Relaxed structures from a DFT study of W(CH3)5 adsorbed on Si-terminated tetragonal WSi2(112)

They can include metastable forms and reference structures, such as a clean host or a free molecule. Learned potentials proposed many of the starting structures, and made any amorphous part.

A slab (C5H15Si60W25), relaxed in rev-vdW-DF2 with the first 48 atoms held:
105
Lattice="12.8777 0 0 -3.2607 9.6582 0 0 0 25" pbc="T T F"
Si 3.079 3.092 6
Si 9.518 3.092 6
Si -0.154 6.311 6
Si 6.285 6.311 6
Si 3.051 9.531 6
Si 9.49 9.531 6
Si 5.51 2.3 6.67
Si 11.949 2.3 6.67
Si 2.276 5.519 6.67
Si 8.715 5.519 6.67
Si -0.957 8.739 6.67
Si 5.482 8.739 6.67
W 1.479 1.485 7.322
W 7.918 1.485 7.322
W 4.685 4.705 7.322
W 11.124 4.705 7.322
W 1.451 7.924 7.322
W 7.89 7.924 7.322
Si 3.887 0.671 7.973
Si 10.326 0.671 7.973
Si 0.654 3.89 7.973
Si 7.093 3.89 7.973
Si 3.86 7.109 7.973
Si 10.299 7.109 7.973
Si 3.085 3.098 8.643
Si 9.524 3.098 8.643
Si -0.148 6.317 8.643
Si 6.29 6.317 8.643
Si 3.057 9.537 8.643
Si 9.496 9.537 8.643
W 5.493 2.283 9.294
W 11.932 2.283 9.294
W 2.26 5.503 9.294
W 8.699 5.503 9.294
W -0.973 8.722 9.294
W 5.465 8.722 9.294
Si 1.462 1.468 9.946
Si 7.901 1.468 9.946
Si 4.668 4.688 9.946
Si 11.107 4.688 9.946
Si 1.435 7.907 9.946
Si 7.874 7.907 9.946
Si 3.893 0.676 10.616
Si 10.332 0.676 10.616
Si 0.66 3.896 10.616
Si 7.099 3.896 10.616
Si 3.866 7.115 10.616
Si 10.304 7.115 10.616
W 3.077 3.076 11.327
W 9.52 3.09 11.263
W -0.156 6.316 11.277
W 6.28 6.315 11.272
W 3.059 9.531 11.275
W 9.479 9.525 11.259
Si 5.487 2.308 11.882
Si 11.948 2.287 11.868
Si 2.28 5.512 11.884
Si 8.716 5.523 11.871
Si -0.975 8.742 11.877
Si 5.478 8.732 11.882
Si 1.442 1.471 12.729
Si 7.934 1.474 12.672
Si 11.095 4.686 12.747
Si 1.427 7.905 12.737
Si 4.648 4.632 12.835
Si 7.88 7.902 12.754
W 7.129 3.918 13.148
W 3.903 0.669 13.228
W 10.348 0.706 13.188
W 0.678 3.926 13.172
W 3.886 7.147 13.187
W 10.329 7.136 13.172
Si 9.474 3.081 13.883
Si -0.151 6.303 13.872
Si 6.279 6.259 13.877
Si 3.077 9.481 13.868
Si 9.51 9.531 13.86
Si 3.021 3.054 14.085
Si 5.848 2.119 14.442
Si 11.895 2.457 14.36
Si 2.387 5.507 14.383
Si 8.797 5.545 14.361
Si 5.672 8.654 14.396
Si -0.83 8.693 14.515
H 0.981 1.564 15.566
W 3.692 1.073 15.881
H 1.97 8.421 16.215
C 5.567 2.588 16.266
H 5.494 3.685 16.284
C 1.649 1.77 16.419
C -0.909 8.617 16.451
H 1.585 2.842 16.655
H -0.428 7.664 16.723
H -1.978 8.62 16.71
H 6.205 0.116 16.83
H 6.45 2.242 16.828
C 1.923 9.359 16.799
H 4.703 2.294 16.991
H -0.451 9.342 17.171
H 1.244 1.224 17.284
H 1.664 9.077 17.832
C 3.562 1.604 18.211
H 3.142 2.605 18.391
H 2.878 0.875 18.671
H 4.531 1.514 18.728

A slab (C5H15Si60W25), relaxed in rev-vdW-DF2 with the first 48 atoms held:
105
Lattice="12.8777 0 0 -3.2607 9.6582 0 0 0 25" pbc="T T F"
Si 3.079 3.092 6
Si 9.518 3.092 6
Si -0.154 6.311 6
Si 6.285 6.311 6
Si 3.051 9.531 6
Si 9.49 9.531 6
Si 5.51 2.3 6.67
Si 11.949 2.3 6.67
Si 2.276 5.519 6.67
Si 8.715 5.519 6.67
Si -0.957 8.739 6.67
Si 5.482 8.739 6.67
W 1.479 1.485 7.322
W 7.918 1.485 7.322
W 4.685 4.705 7.322
W 11.124 4.705 7.322
W 1.451 7.924 7.322
W 7.89 7.924 7.322
Si 3.887 0.671 7.973
Si 10.326 0.671 7.973
Si 0.654 3.89 7.973
Si 7.093 3.89 7.973
Si 3.86 7.109 7.973
Si 10.299 7.109 7.973
Si 3.085 3.098 8.643
Si 9.524 3.098 8.643
Si -0.148 6.317 8.643
Si 6.29 6.317 8.643
Si 3.057 9.537 8.643
Si 9.496 9.537 8.643
W 5.493 2.283 9.294
W 11.932 2.283 9.294
W 2.26 5.503 9.294
W 8.699 5.503 9.294
W -0.973 8.722 9.294
W 5.465 8.722 9.294
Si 1.462 1.468 9.946
Si 7.901 1.468 9.946
Si 4.668 4.688 9.946
Si 11.107 4.688 9.946
Si 1.435 7.907 9.946
Si 7.874 7.907 9.946
Si 3.893 0.676 10.616
Si 10.332 0.676 10.616
Si 0.66 3.896 10.616
Si 7.099 3.896 10.616
Si 3.866 7.115 10.616
Si 10.304 7.115 10.616
W 3.072 3.099 11.264
W 9.508 3.101 11.268
W -0.161 6.301 11.25
W 6.284 6.31 11.264
W 3.051 9.524 11.259
W 9.502 9.53 11.346
Si 5.507 2.303 11.87
Si 11.952 2.287 11.857
Si 2.277 5.511 11.867
Si 8.701 5.542 11.864
Si -0.969 8.731 11.923
Si 5.488 8.721 11.866
Si 7.867 1.47 12.726
Si 11.083 4.691 12.718
Si 1.425 7.897 12.741
Si 1.487 1.467 12.75
Si 4.654 4.69 12.771
Si 7.85 7.905 12.801
W 10.32 0.722 13.147
W 3.933 0.697 13.154
W 0.675 3.918 13.181
W 7.126 3.919 13.191
W 3.887 7.141 13.178
W 10.34 7.122 13.23
Si -0.187 6.293 13.825
Si 3.034 3.078 13.881
Si 9.478 3.063 13.881
Si 6.264 6.322 13.878
Si 2.99 9.525 13.874
Si 9.341 9.512 14.035
Si 11.869 2.455 14.319
Si 8.836 5.483 14.341
Si 5.442 2.425 14.36
Si 2.228 5.664 14.363
Si 5.349 8.992 14.351
Si -0.683 8.73 14.606
H 7.414 8.952 16.012
H 8.145 7.335 16.156
H 1.789 1.939 16.254
H 1.069 8.713 16.295
W -2.544 9.055 16.259
H 0.267 7.093 16.391
C 0.106 8.178 16.352
C 8.207 8.377 16.506
H 11.267 1.075 16.661
H 3.079 0.883 16.854
C 1.998 1.076 16.91
H -0.138 2.081 16.889
C 12.321 1.067 16.973
H -1.644 6.607 17.286
H -0.333 8.478 17.313
C -2.451 7.314 17.527
H 8.007 8.387 17.59
H 9.51 6.746 17.717
H 1.764 1.393 17.94
H 12.324 0.822 18.057
H -2.165 7.811 18.485
